Relaxed structures: P2/c Lu2WO6(100) on Fd-3m Si(110)

1 cell of Lu2WO6(100) on 3 of Si(110), with [010] along [001]; the film is strained by +4.3% and +3.7% in the plane and −2.9% along its normal. The learned potential PET-MAD placed the film on the substrate, for up to three pairs of terminations. DFT then relaxed up to 6 Å on each side of the interface, with the rest of the substrate held and the rest of the film rigid, and the same atoms of each slab alone.

The interface (6 H, 24 Lu, 72 O, 72 Si and 12 W atoms), relaxed in r2SCAN+rVV10:
186
Lattice="0 5.431 0 -11.5209 0 0 0 0 60.48" pbc="T T F"
H -11.513 2.223 7.848
H -7.673 2.223 7.848
H -3.832 2.223 7.848
H -9.589 4.58 7.848
H -5.749 4.58 7.848
H -1.909 4.58 7.848
Si -9.593 0.02 9.064
Si -5.753 0.02 9.064
Si -1.913 0.02 9.064
Si -11.513 1.355 9.065
Si -7.672 1.355 9.065
Si -3.832 1.355 9.065
Si -11.515 2.723 10.964
Si -7.675 2.723 10.964
Si -3.834 2.723 10.964
Si -9.594 4.077 10.963
Si -5.754 4.077 10.963
Si -1.914 4.077 10.963
Si -9.599 0.004 12.878
Si -5.758 0.004 12.878
Si -1.918 0.004 12.878
Si -11.517 1.359 12.877
Si -7.677 1.359 12.877
Si -3.836 1.359 12.877
Si -7.681 2.716 14.792
Si -3.84 2.716 14.792
Si 0 2.716 14.792
Si -9.601 4.073 14.792
Si -5.76 4.073 14.792
Si -1.92 4.073 14.792
Si -9.601 0 16.712
Si -5.76 0 16.712
Si -1.92 0 16.712
Si -7.681 1.358 16.712
Si -3.84 1.358 16.712
Si 0 1.358 16.712
Si -7.681 2.716 18.632
Si -3.84 2.716 18.632
Si 0 2.716 18.632
Si -9.601 4.073 18.632
Si -5.76 4.073 18.632
Si -1.92 4.073 18.632
Si -9.601 0 20.552
Si -5.76 0 20.552
Si -1.92 0 20.552
Si -7.681 1.358 20.552
Si -3.84 1.358 20.552
Si 0 1.358 20.552
Si -7.681 2.716 22.472
Si -3.84 2.716 22.472
Si 0 2.716 22.472
Si -9.601 4.073 22.472
Si -5.76 4.073 22.472
Si -1.92 4.073 22.472
Si -9.601 0 24.392
Si -5.76 0 24.392
Si -1.92 0 24.392
Si -7.681 1.358 24.392
Si -3.84 1.358 24.392
Si 0 1.358 24.392
Si -9.63 4.035 26.233
Si -7.644 2.746 26.287
Si -3.839 2.68 26.337
Si -0.052 2.724 26.312
Si -5.718 4.087 26.386
Si -1.951 4.095 26.366
Si -9.662 0.082 28.005
Si -7.65 1.24 28.08
Si -3.841 1.366 28.313
Si -0.061 1.421 28.268
Si -5.726 5.363 28.429
Si -1.929 5.426 28.353
Si -9.541 4.114 29.773
Si -7.772 2.658 29.86
Si -3.758 2.783 30.164
Si -11.446 2.853 30.167
Si -5.822 3.827 30.348
Si -1.898 4.202 30.416
O -8.021 1.869 31.35
O -11.061 2.017 31.561
Lu -9.727 0.381 31.904
O -6.19 4.075 32.023
O -11.503 4.734 32.538
W -1.818 5.126 33.035
W -7.523 2.785 33.05
O -3.215 3.879 33.067
O -8.93 4.129 33.062
O -3.296 0.902 33.191
O -9.082 1.568 33.647
Lu -10.967 2.883 33.592
O -6.375 1.519 33.669
Lu -5.037 5.091 33.731
O -0.972 1.25 33.927
O -1.234 3.947 34.526
O -6.844 4.053 34.553
Lu -2.797 2.357 34.758
Lu -8.582 5.311 35.058
O -10.17 3.856 35.399
O -4.323 3.878 35.437
O -4.572 1.069 35.701
O -10.328 1.103 35.981
Lu -6.198 2.887 36.299
Lu -0.485 5.005 36.316
O -2.158 1.044 36.425
O -7.843 1.394 36.419
W -9.639 2.59 36.859
O -8.197 3.976 36.94
W -3.838 5.229 36.909
O -2.411 3.945 37.047
O -11.304 3.099 37.466
O -5.533 4.721 37.503
O -0.223 0.433 38.301
O -5.979 1.932 38.279
Lu -7.599 0.257 38.423
Lu -1.803 2.212 38.409
O -9.183 2.036 38.531
O -3.425 0.538 38.55
O -3.876 3.186 39.326
O -9.62 4.801 39.364
O -6.909 3.94 39.85
W -5.526 2.589 39.938
O -1.168 3.868 39.873
W -11.295 5.303 39.989
O -1.477 1.008 40.431
O -7.28 1.381 40.412
Lu -8.946 2.892 40.512
Lu -3.181 4.992 40.523
O -4.832 1.175 40.92
O -10.549 1.339 40.9
O -5.008 3.843 41.489
O -10.796 4.083 41.505
Lu -0.83 2.523 41.908
Lu -6.574 5.377 41.922
O -8.131 3.813 42.324
O -2.399 4.062 42.336
O -8.377 1.123 42.936
O -2.571 1.302 42.91
Lu -4.231 2.914 43.302
Lu -9.987 5.009 43.314
O -0.123 1.092 43.418
O -5.93 1.466 43.392
W -7.638 2.597 43.838
W -1.89 5.312 43.888
O -6.236 4.031 43.956
O -0.503 3.964 43.98
O -9.311 3.099 44.462
O -3.54 4.721 44.5
O -9.751 0.433 45.297
O -3.986 1.932 45.276
Lu -5.606 0.257 45.419
Lu -11.331 2.212 45.405
O -1.432 0.538 45.547
O -7.191 2.036 45.528
O -1.883 3.186 46.323
O -7.627 4.801 46.361
O -4.916 3.94 46.847
W -3.533 2.589 46.935
O -10.696 3.868 46.87
W -9.303 5.303 46.986
O -5.222 1.395 47.396
O -11.066 1.022 47.459
Lu -6.963 2.863 47.524
Lu -1.187 4.992 47.578
O -8.63 1.393 47.794
O -2.795 1.245 48.044
O -3.068 3.871 48.517
O -8.815 4.116 48.511
Lu -10.383 2.582 48.846
Lu -4.545 0.079 49.028
O -6.219 4.004 49.294
O -0.476 3.954 49.345
O -6.489 1.388 49.69
O -0.84 1.106 50.196
O -9.648 1.171 50.314
Lu -2.269 2.875 50.275
Lu -8.01 5.179 50.43
O -4.134 1.585 50.602
W -5.634 2.805 50.63
O -4.271 4.034 50.898
O -9.966 3.99 51.075
W -11.459 5.206 51.147
O -6.963 3.146 51.777
O -1.236 4.177 51.798
Lu -9.185 2.02 52.168
O -7.914 0.523 52.295
O -10.988 0.743 52.575

The strained slab of P2/c Lu2WO6(100) alone (24 Lu, 72 O and 12 W atoms), relaxed in r2SCAN+rVV10:
108
Lattice="0 5.431 0 -11.5209 0 0 0 0 34.56" pbc="T T F"
O -7.877 1.811 6.673
O -10.934 1.767 7.017
Lu -9.51 0.444 7.096
O -6.135 3.8 7.482
O -0.438 4.576 7.472
W -7.398 2.729 8.139
O -8.949 3.946 8.197
O -3.127 3.786 8.387
W -1.732 4.995 8.615
O -3.229 0.804 8.654
Lu -10.864 2.674 8.802
O -9.128 1.356 8.942
O -6.446 1.391 9.011
Lu -5.077 5.011 9.05
O -0.859 0.992 9.524
O -6.904 3.949 9.903
O -1.164 3.816 9.969
Lu -2.845 2.305 10.171
Lu -8.536 5.284 10.387
O -10.095 3.778 10.707
O -4.319 3.893 10.76
O -4.574 1.1 11.106
O -10.283 1.048 11.406
Lu -6.213 2.875 11.646
Lu -0.429 5.026 11.69
O -2.156 1.03 11.816
O -7.832 1.393 11.764
W -9.622 2.582 12.214
O -8.179 3.972 12.335
W -3.835 5.231 12.287
O -2.428 3.934 12.403
O -11.29 3.102 12.832
O -5.519 4.723 12.87
O -5.965 1.935 13.646
O -0.209 0.435 13.668
Lu -7.585 0.26 13.789
Lu -1.789 2.215 13.775
O -3.41 0.541 13.917
O -9.169 2.039 13.898
O -3.862 3.189 14.693
O -9.605 4.803 14.731
O -6.895 3.943 15.217
O -1.154 3.87 15.24
W -5.512 2.592 15.305
W -11.281 5.306 15.356
O -1.463 1.011 15.798
O -7.266 1.384 15.779
Lu -8.932 2.895 15.879
Lu -3.167 4.994 15.89
O -4.818 1.178 16.287
O -10.535 1.342 16.267
O -4.994 3.846 16.856
O -10.782 4.086 16.872
Lu -0.816 2.525 17.275
Lu -6.561 5.38 17.289
O -8.117 3.816 17.691
O -2.385 4.065 17.703
O -8.363 1.126 18.303
O -2.557 1.305 18.277
Lu -4.217 2.917 18.669
Lu -9.973 5.012 18.681
O -0.109 1.094 18.785
O -5.916 1.468 18.759
W -7.624 2.6 19.205
O -6.222 4.034 19.322
O -0.489 3.967 19.346
W -1.876 5.315 19.255
O -9.297 3.102 19.829
O -3.526 4.723 19.867
O -3.972 1.935 20.642
O -9.737 0.435 20.664
Lu -5.592 0.26 20.786
Lu -11.317 2.215 20.772
O -1.418 0.541 20.914
O -7.177 2.039 20.895
O -1.869 3.189 21.69
O -7.613 4.803 21.728
O -10.682 3.87 22.237
O -4.902 3.943 22.214
W -3.519 2.592 22.302
W -9.289 5.306 22.353
O -11.052 1.025 22.826
O -5.208 1.397 22.763
Lu -6.95 2.865 22.89
Lu -1.173 4.994 22.945
O -8.616 1.395 23.161
O -2.781 1.248 23.411
O -3.054 3.873 23.884
O -8.801 4.119 23.878
Lu -10.369 2.585 24.213
Lu -4.531 0.081 24.395
O -6.205 4.006 24.661
O -0.462 3.957 24.712
O -6.475 1.39 25.057
O -0.826 1.109 25.563
Lu -2.255 2.878 25.642
O -9.634 1.174 25.681
Lu -7.996 5.181 25.797
O -4.12 1.587 25.969
W -5.62 2.808 25.997
O -4.257 4.036 26.265
O -9.953 3.992 26.442
W -11.445 5.209 26.514
O -6.949 3.148 27.144
O -1.222 4.18 27.165
Lu -9.171 2.022 27.535
O -7.9 0.525 27.662
O -10.974 0.746 27.942

The interface (6 H, 24 Lu, 72 O, 72 Si and 12 W atoms), relaxed in r2SCAN+rVV10:
186
Lattice="0 5.431 0 -11.5209 0 0 0 0 60.48" pbc="T T F"
H -11.513 2.223 7.765
H -7.673 2.223 7.765
H -3.832 2.223 7.765
H -9.589 4.58 7.765
H -5.749 4.58 7.765
H -1.909 4.58 7.765
Si -9.593 0.02 8.981
Si -5.753 0.02 8.981
Si -1.913 0.02 8.981
Si -11.513 1.355 8.982
Si -7.672 1.355 8.982
Si -3.832 1.355 8.982
Si -11.515 2.723 10.881
Si -7.675 2.723 10.881
Si -3.834 2.723 10.881
Si -9.594 4.077 10.88
Si -5.754 4.077 10.88
Si -1.914 4.077 10.88
Si -9.599 0.004 12.795
Si -5.758 0.004 12.795
Si -1.918 0.004 12.795
Si -11.517 1.359 12.794
Si -7.677 1.359 12.794
Si -3.836 1.359 12.794
Si -7.681 2.716 14.708
Si -3.84 2.716 14.708
Si 0 2.716 14.708
Si -9.601 4.073 14.708
Si -5.76 4.073 14.708
Si -1.92 4.073 14.708
Si -9.601 0 16.628
Si -5.76 0 16.628
Si -1.92 0 16.628
Si -7.681 1.358 16.628
Si -3.84 1.358 16.628
Si 0 1.358 16.628
Si -7.681 2.716 18.549
Si -3.84 2.716 18.549
Si 0 2.716 18.549
Si -9.601 4.073 18.549
Si -5.76 4.073 18.549
Si -1.92 4.073 18.549
Si -9.601 0 20.469
Si -5.76 0 20.469
Si -1.92 0 20.469
Si -7.681 1.358 20.469
Si -3.84 1.358 20.469
Si 0 1.358 20.469
Si -7.681 2.716 22.389
Si -3.84 2.716 22.389
Si 0 2.716 22.389
Si -9.601 4.073 22.389
Si -5.76 4.073 22.389
Si -1.92 4.073 22.389
Si -9.601 0 24.309
Si -5.76 0 24.309
Si -1.92 0 24.309
Si -7.681 1.358 24.309
Si -3.84 1.358 24.309
Si 0 1.358 24.309
Si -11.498 2.735 26.219
Si -3.88 2.713 26.25
Si -1.951 4.044 26.167
Si -5.789 4.074 26.229
Si -7.694 2.683 26.263
Si -9.575 4.09 26.307
Si -2.003 0.065 27.976
Si -11.514 1.243 28.035
Si -5.766 0.003 28.139
Si -3.894 1.444 28.242
Si -7.681 1.386 28.264
Si -9.568 5.385 28.337
Si -1.947 4.078 29.75
Si -0.092 2.725 29.782
Si -5.753 4.077 30.069
Si -9.626 3.835 30.239
Si -7.625 2.627 30.261
Si -3.768 2.708 30.303
O -5.861 5.364 31.199
O -0.326 1.977 31.307
Lu -2.084 0.532 31.79
O -10.05 4.109 31.934
O -3.805 5.012 32.58
W -5.686 0.019 33.04
W -11.407 2.943 32.984
O -1.247 4.337 32.98
O -7.055 4.117 33.069
O -7.211 1.132 33.446
O -1.52 1.79 33.531
Lu -3.3 3.199 33.606
Lu -8.917 5.241 33.57
O -10.38 1.601 33.69
O -4.848 1.635 33.797
O -10.713 4.198 34.48
O -5.101 4.326 34.554
Lu -6.657 2.727 34.825
Lu -0.864 0.18 34.999
O -2.48 4.148 35.365
O -8.2 4.307 35.404
O -8.414 1.567 35.892
O -2.645 1.415 35.958
Lu -10.024 3.2 36.316
Lu -4.322 5.3 36.347
O -5.952 1.354 36.421
O -0.175 1.699 36.407
W -7.7 0.157 36.903
W -1.954 2.891 36.854
O -0.524 4.292 36.918
O -6.281 4.25 37.028
O -3.624 3.412 37.47
O -9.373 5.034 37.508
O -4.063 0.746 38.305
O -9.819 2.245 38.283
Lu -11.439 0.57 38.427
Lu -5.643 2.525 38.413
O -1.503 2.349 38.536
O -7.265 0.851 38.555
O -7.717 3.499 39.331
O -1.939 5.114 39.369
W -9.366 2.902 39.943
O -5.008 4.181 39.877
O -10.749 4.253 39.855
W -3.615 0.185 39.994
O -5.318 1.321 40.436
O -11.121 1.694 40.417
Lu -1.265 3.205 40.516
Lu -7.021 5.304 40.528
O -8.672 1.488 40.925
O -2.869 1.652 40.904
O -8.849 4.156 41.494
O -3.115 4.396 41.51
Lu -10.415 0.259 41.927
Lu -4.67 2.836 41.913
O -0.45 4.126 42.329
O -6.24 4.375 42.341
O -0.697 1.436 42.941
O -6.411 1.615 42.915
Lu -8.072 3.227 43.306
Lu -2.307 5.322 43.319
O -3.963 1.405 43.423
O -9.771 1.779 43.396
W -11.478 2.91 43.843
W -5.731 0.194 43.892
O -10.076 4.344 43.96
O -4.344 4.277 43.984
O -1.631 3.412 44.467
O -7.381 5.034 44.504
O -2.07 0.746 45.302
O -7.827 2.245 45.28
Lu -9.447 0.57 45.424
Lu -3.651 2.525 45.41
O -11.031 2.349 45.533
O -5.272 0.851 45.552
O -5.724 3.499 46.328
O -11.467 5.114 46.366
W -7.373 2.902 46.939
O -3.016 4.181 46.874
O -8.757 4.253 46.851
W -1.622 0.185 46.99
O -9.114 1.704 47.437
O -3.384 1.353 47.456
Lu -5.065 5.314 47.541
Lu -10.734 3.209 47.564
O -6.645 1.499 47.919
O -0.928 1.657 47.865
O -6.851 4.192 48.523
O -1.166 4.404 48.526
Lu -2.772 2.898 48.835
Lu -8.443 0.348 49.064
O -10.028 4.259 49.3
O -4.242 4.537 49.427
O -10.252 1.541 50.072
O -4.505 1.77 50.227
Lu -0.193 5.376 50.167
O -1.78 1.592 50.377
O -7.774 1.976 50.376
Lu -6.154 3.428 50.371
W -9.337 2.971 51.028
O -8.095 4.388 50.999
W -3.767 0.348 51.162
O -2.333 4.476 51.17
O -11.219 3.745 51.538
O -5.121 4.889 51.848
Lu -1.523 2.777 51.999
O -3.14 1.267 52.591
O -9.304 2.422 52.644

The strained slab of P2/c Lu2WO6(100) alone (24 Lu, 72 O and 12 W atoms), relaxed in r2SCAN+rVV10:
108
Lattice="0 5.431 0 -11.5209 0 0 0 0 34.56" pbc="T T F"
O -5.823 0.579 6.581
O -0.463 1.849 6.674
Lu -2.021 0.315 7.259
O -9.954 3.622 7.402
O -3.841 4.784 7.722
W -11.312 2.743 8.102
O -1.241 4.061 8.099
W -5.734 0.079 8.212
O -6.999 4.103 8.259
O -7.299 1.071 8.88
O -1.784 1.496 8.873
Lu -8.914 5.07 8.883
O -10.581 1.281 9.001
O -4.835 1.562 9.113
Lu -3.353 3.15 9.073
O -10.835 3.962 9.798
O -5.047 4.238 9.923
Lu -6.636 2.716 10.144
Lu -0.781 0.17 10.377
O -2.402 4.131 10.697
O -8.233 4.285 10.714
O -8.424 1.585 11.287
O -2.647 1.421 11.353
Lu -4.359 5.312 11.648
Lu -10.033 3.196 11.677
O -5.948 1.38 11.77
O -0.173 1.696 11.763
W -1.961 2.898 12.221
W -7.711 0.17 12.263
O -0.505 4.302 12.305
O -6.307 4.268 12.369
O -3.622 3.414 12.825
O -9.372 5.036 12.862
O -9.818 2.248 13.638
O -4.062 0.748 13.66
Lu -11.438 0.572 13.782
Lu -5.642 2.527 13.768
O -7.263 0.853 13.909
O -1.501 2.352 13.89
O -7.715 3.501 14.685
O -1.938 5.116 14.723
O -5.007 4.183 15.232
O -10.748 4.256 15.209
W -3.613 0.188 15.348
W -9.364 2.905 15.297
O -5.316 1.324 15.79
O -11.119 1.697 15.772
Lu -1.264 3.208 15.871
Lu -7.02 5.307 15.882
O -8.671 1.49 16.279
O -2.867 1.655 16.259
O -8.847 4.158 16.848
O -3.114 4.399 16.864
Lu -10.413 0.261 17.281
Lu -4.669 2.838 17.267
O -0.449 4.128 17.683
O -6.238 4.378 17.695
O -0.695 1.438 18.295
O -6.41 1.618 18.27
Lu -8.07 3.229 18.661
Lu -2.305 5.325 18.674
O -3.962 1.407 18.777
O -9.769 1.781 18.751
W -5.729 0.197 19.247
W -11.477 2.912 19.197
O -10.075 4.346 19.315
O -4.342 4.28 19.339
O -1.629 3.414 19.821
O -7.379 5.036 19.859
O -7.825 2.248 20.635
O -2.069 0.748 20.657
Lu -9.445 0.572 20.779
Lu -3.649 2.527 20.765
O -5.271 0.853 20.906
O -11.03 2.352 20.887
O -5.722 3.501 21.682
O -11.466 5.116 21.72
O -3.014 4.183 22.229
O -8.755 4.256 22.206
W -1.621 0.188 22.345
W -7.372 2.905 22.294
O -3.383 1.355 22.81
O -9.113 1.707 22.791
Lu -10.732 3.212 22.918
Lu -5.063 5.316 22.896
O -0.927 1.659 23.219
O -6.644 1.502 23.273
O -6.849 4.195 23.877
O -1.164 4.406 23.881
Lu -2.77 2.9 24.189
Lu -8.441 0.35 24.418
O -10.027 4.262 24.654
O -4.241 4.54 24.781
O -10.251 1.543 25.426
Lu -0.191 5.379 25.521
O -4.503 1.772 25.582
O -1.778 1.594 25.732
O -7.772 1.979 25.731
Lu -6.152 3.43 25.725
W -9.335 2.974 26.383
O -8.094 4.39 26.354
W -3.766 0.351 26.516
O -2.331 4.478 26.524
O -11.217 3.748 26.892
O -5.12 4.891 27.203
Lu -1.522 2.78 27.354
O -3.139 1.269 27.945
O -9.303 2.425 27.999
